Relaxed structures from a DFT study of these cases:
- MoCl5 adsorbed on a full inhibitor layer of butyltrihydroxysilane (bound by Si(nBu)(OH)3 + OH* → SiC4H11O3* + H2O; 3.6 per nm²) on amorphous Al2O3 with 7.2 OH per nm²
- the reaction [C4H10O3Si]H* + MoCl5 → [C4H10O3Si]MoCl4* + HCl at a full inhibitor layer of butyltrihydroxysilane (bound by Si(nBu)(OH)3 + OH* → SiC4H11O3* + H2O; 3.6 per nm²) on amorphous Al2O3 with 7.2 OH per nm²
- the reaction O-H* + MoCl5 → O-MoCl4* + HCl at a full inhibitor layer of butyltrihydroxysilane (bound by Si(nBu)(OH)3 + OH* → SiC4H11O3* + H2O; 3.6 per nm²) on amorphous Al2O3 with 7.2 OH per nm²
- the reaction MoCl5 → MoCl4* + Cl* at a full inhibitor layer of butyltrihydroxysilane (bound by Si(nBu)(OH)3 + OH* → SiC4H11O3* + H2O; 3.6 per nm²) on amorphous Al2O3 with 7.2 OH per nm²
- MoCl5 adsorbed on a full inhibitor layer of butyltrihydroxysilane (bound by Si(nBu)(OH)3 + OH* → SiC4H11O3* + H2O; 3.6 per nm²), less one molecule per cell, on amorphous Al2O3 with 7.2 OH per nm²
- the reaction O-H* + MoCl5 → O-MoCl4* + HCl at a full inhibitor layer of butyltrihydroxysilane (bound by Si(nBu)(OH)3 + OH* → SiC4H11O3* + H2O; 3.6 per nm²), less one molecule per cell, on amorphous Al2O3 with 7.2 OH per nm²
- the reaction [C4H10O3Si]H* + MoCl5 → [C4H10O3Si]MoCl4* + HCl at a full inhibitor layer of butyltrihydroxysilane (bound by Si(nBu)(OH)3 + OH* → SiC4H11O3* + H2O; 3.6 per nm²), less one molecule per cell, on amorphous Al2O3 with 7.2 OH per nm²

They can include metastable forms and reference structures, such as a clean host or a free molecule. Learned potentials proposed many of the starting structures, and made any amorphous part.

A slab (Al36C12Cl4H43MoO67Si3, net moment 1 μB), relaxed in r2SCAN+rVV10 with the first 52 atoms held:
166
Lattice="10.3634 0 0 -0.0736 10.699 0 0 0 30" pbc="T T F"
H 0.559 4.656 6
H 9.607 0.713 6.199
H 5.632 10.403 6.731
O 0.467 5.129 6.829
O 9.748 10.666 6.761
H 9.216 6.821 7.071
O 5.081 10.394 7.52
H 5.85 3.325 7.611
H 1.074 0.032 7.696
O 8.667 6.339 7.703
O 9.895 2.857 7.856
O 7.309 9.059 7.923
O 7.394 1.112 8.008
O 5.21 2.731 8.013
O 2.407 3.369 8.13
Al 9.449 4.684 8.081
Al 1.776 5.05 8.104
O 2.843 6.349 8.106
Al 8.641 10.293 8.097
O 1.708 0.529 8.281
Al 1.059 2.227 8.485
Al 5.694 1.061 8.626
O 7.882 4.029 8.639
O 9.609 8.793 8.656
Al 8.473 2.212 8.85
Al 5.698 9.097 8.78
Al 8.071 7.672 8.858
O 3.776 9.044 9.201
Al 3.864 3.176 9.336
O 0.419 4.942 9.326
O 9.387 0.712 9.424
Al 3.141 7.388 9.432
O 4.031 1.361 9.509
O 6.329 7.542 9.528
Al 2.936 10.63 9.5
O 5.972 10.427 9.972
Al 6.879 4.149 10.114
O 0.801 2.328 10.245
O 5.134 4.168 10.174
Al 10.305 8.272 10.16
O 1.593 7.613 10.329
O 9.011 7.104 10.36
O 7.605 2.534 10.503
O 2.728 4.054 10.619
Al 0.226 0.58 10.739
O 4.096 6.629 10.674
Al 0.954 4.024 10.781
O 1.936 10.629 10.955
O 7.274 5.504 11.122
Al 5.875 6.843 11.183
O 9.971 9.604 11.252
Al 4.009 4.947 11.604
Al 8.879 5.942 11.689
Al 5.94 10.149 11.697
Al 8.062 1.772 12.049
O 10.061 4.579 11.964
Al 1.975 7.256 12.08
O 9.809 1.406 12.16
O 6.346 8.395 12.172
O 7.308 0.282 12.423
O 2.442 5.62 12.558
O 5.229 5.96 12.62
O 0.269 7.465 12.714
O 4.479 10.544 12.677
O 4.493 3.571 12.766
Al 2.566 10.383 12.764
Al 10.027 9.158 12.893
O 2.761 8.479 13.069
O 2.229 1.483 13.213
O 7.549 2.997 13.192
O 8.617 5.964 13.51
O 0.837 10.223 13.535
Al 0.391 1.219 13.64
Al 3.433 2.589 13.748
Al 5.962 3.261 13.804
Al 9.736 4.44 13.8
Al 7.037 8.515 13.813
O 8.793 8.614 14.019
O 0.271 2.932 14.314
Al 2.269 5.329 14.301
Al 5.108 6.123 14.316
Al 4.985 0.145 14.466
O 4.936 1.907 14.528
Al 9.969 7.112 14.497
O 0.569 5.578 14.56
H 1.212 3.238 14.653
O 6.452 9.954 14.715
O 3.175 10.225 14.739
O 9.328 0.916 14.79
O 2.588 3.702 14.81
O 3.465 6.517 14.849
O 6.481 7.147 14.818
O 6.041 4.698 14.884
Al 2.797 8.286 14.932
Al 7.616 5.604 15.025
O 8.675 4.161 15.293
O 0.989 8.089 15.348
H 2.791 0.055 15.424
Al 7.943 0.073 15.486
Al 9.11 2.492 15.673
H 0.733 8.834 15.924
O 8.868 6.664 15.987
O 7.477 1.726 16.09
H 2.546 2.474 16.274
O 3.569 8.461 16.507
O 4.982 0.063 16.63
O 2.377 1.567 16.593
H 6.253 7.972 16.56
H 6.818 1.974 16.751
O 8.442 9.841 16.822
H 4.375 0.756 16.942
O 10.213 2.427 17.044
H 9.958 10.259 17.174
O 0.562 10.504 17.173
H 7.78 9.338 17.317
H -0.018 4.121 17.391
O 6.089 8.469 17.381
Si 4.633 9.241 17.39
Si 0.99 1.367 17.519
Si 9.295 6.188 17.498
O 0.049 5.063 17.662
Cl 5.279 3.403 17.814
O 7.756 5.447 17.918
H 9.758 8.47 18.125
C 9.637 7.545 18.689
H 1.384 7.163 18.918
H 2.085 3.672 19.115
Mo 6.841 4.55 19.138
C 4.129 9.54 19.135
H 3.068 9.812 19.145
C 1.399 1.609 19.309
H 8.742 7.692 19.305
H 4.926 0.864 19.439
H 2.355 1.103 19.495
Cl 7.761 2.498 19.518
C 0.511 7.302 19.565
H 4.182 8.568 19.642
C 1.485 3.059 19.8
H 0.484 3.501 19.796
H 6.023 10.33 19.841
H 0.66 1.067 19.912
Cl 5.033 5.694 19.925
C 4.956 10.575 19.906
H 0.89 9.378 19.961
H 0.396 6.368 20.122
C 0.778 8.451 20.534
Cl 7.966 5.254 21.014
H 1.741 8.274 21.024
H 2.396 5.305 21.15
H 3.136 2.867 21.158
C 2.081 3.16 21.201
H 9.095 8.881 21.158
H 3.557 0.204 21.435
C 4.555 10.677 21.374
C 10.063 8.627 21.596
H 5.284 2.021 21.688
C 1.951 4.552 21.803
H 4.686 9.697 21.846
H 1.588 2.43 21.854
H 0.899 4.814 21.943
H 6.495 0.811 22.102
C 5.425 1.031 22.131
H 9.933 7.709 22.175
H -0.04 9.427 22.292
H 2.444 4.619 22.775
H 5.121 1.09 23.177
